Relaxed structures from a DFT study of trimethyl(pyrrolidino)silane adsorbed on bare θ-TaN(0001), ending in Ta

They can include metastable forms and reference structures, such as a clean host or a free molecule. Learned potentials proposed many of the starting structures, and made any amorphous part.

A slab (C7H17N37SiTa48), relaxed in vdW-DF2 with the first 36 atoms held:
110
Lattice="10.427 0 0 -5.2135 9.03 0 0 0 33.9009" pbc="T T F"
Ta 0 0 5.136
Ta 5.214 0 5.136
Ta 2.606 1.505 5.136
Ta 7.82 1.505 5.136
Ta 0 3.01 5.136
Ta 5.214 3.01 5.136
Ta -2.606 4.515 5.136
Ta 2.606 4.515 5.136
Ta 0 6.02 5.136
Ta 5.213 6.02 5.136
Ta -2.606 7.525 5.136
Ta 2.606 7.525 5.136
N 3.475 0 6.616
N 8.689 0 6.616
N 0.869 1.505 6.616
N 6.083 1.505 6.616
N -1.738 3.01 6.616
N 3.475 3.01 6.616
N 0.869 4.515 6.616
N 6.083 4.515 6.616
N -1.738 6.02 6.616
N 3.475 6.02 6.616
N -4.345 7.525 6.616
N 0.869 7.525 6.616
Ta 0 0 8.095
Ta 5.214 0 8.095
Ta 2.606 1.505 8.095
Ta 7.82 1.505 8.095
Ta 0 3.01 8.095
Ta 5.214 3.01 8.095
Ta -2.606 4.515 8.095
Ta 2.606 4.515 8.095
Ta 0 6.02 8.095
Ta 5.213 6.02 8.095
Ta -2.606 7.525 8.095
Ta 2.606 7.525 8.095
N 8.691 -0.001 9.584
N 0.865 1.5 9.58
N 6.086 1.503 9.572
N 3.473 3.011 9.575
N 8.69 3.006 9.576
N 0.87 4.515 9.572
N 6.081 4.517 9.574
N -1.738 6.02 9.575
N 3.476 6.022 9.579
N 0.872 7.523 9.574
N 6.077 7.527 9.58
N -1.741 9.028 9.574
Ta 10.422 -0.001 11.09
Ta 2.604 1.503 11.059
Ta 7.825 1.501 11.069
Ta 0 3.004 11.06
Ta 5.215 3.012 11.051
Ta 2.606 4.517 11.059
Ta 7.818 4.514 11.054
Ta 0.005 6.019 11.057
Ta 5.209 6.026 11.07
Ta -2.612 7.527 11.06
Ta 2.608 7.528 11.075
Ta 0.002 9.028 11.052
N 0.87 1.491 12.521
N 6.088 1.491 12.486
N -1.737 3.017 12.499
N 3.475 3.012 12.498
N 0.874 4.508 12.496
N 6.076 4.518 12.505
N -1.74 6.02 12.489
N 3.473 6.02 12.526
N 0.853 7.523 12.494
N 6.079 7.529 12.535
N -1.736 9.028 12.491
N 8.697 0.022 12.553
Ta 2.628 1.494 14.006
Ta 5.238 2.927 13.972
Ta 0.035 3.063 13.996
Ta -2.579 4.52 13.993
Ta 2.606 4.495 14.029
Ta -0.045 6.028 14.009
Ta 5.225 5.991 14.021
Ta -2.62 7.501 14.01
Ta -0.037 9.024 13.994
Ta 7.805 1.528 14.064
Ta 2.555 7.564 14.061
Ta 0.078 0.037 14.165
H 4.467 4.34 14.936
C 3.288 6.14 15.526
H 2.616 5.346 15.988
H 7.483 2.624 16.108
H 4.043 6.245 16.311
Si 8.43 0.115 16.382
N 10.298 0.147 16.612
H 0.282 2.271 16.716
H 2.533 1.383 16.761
C 7.725 1.863 16.877
H 5.688 7.122 16.923
H -2.568 8.105 17.011
C 0.424 1.373 17.32
H 6.784 1.678 17.4
H 8.425 2.366 17.547
C 5.715 8.07 17.452
C 1.902 1.054 17.597
H 1.406 8.107 17.727
C -3.265 8.535 17.737
C 2.487 8.174 17.871
H 2.873 7.163 17.978
H -0.109 1.508 18.271
H 5.157 7.972 18.39
H 2.259 1.577 18.486
H -2.944 8.212 18.729
H 2.675 8.729 18.797
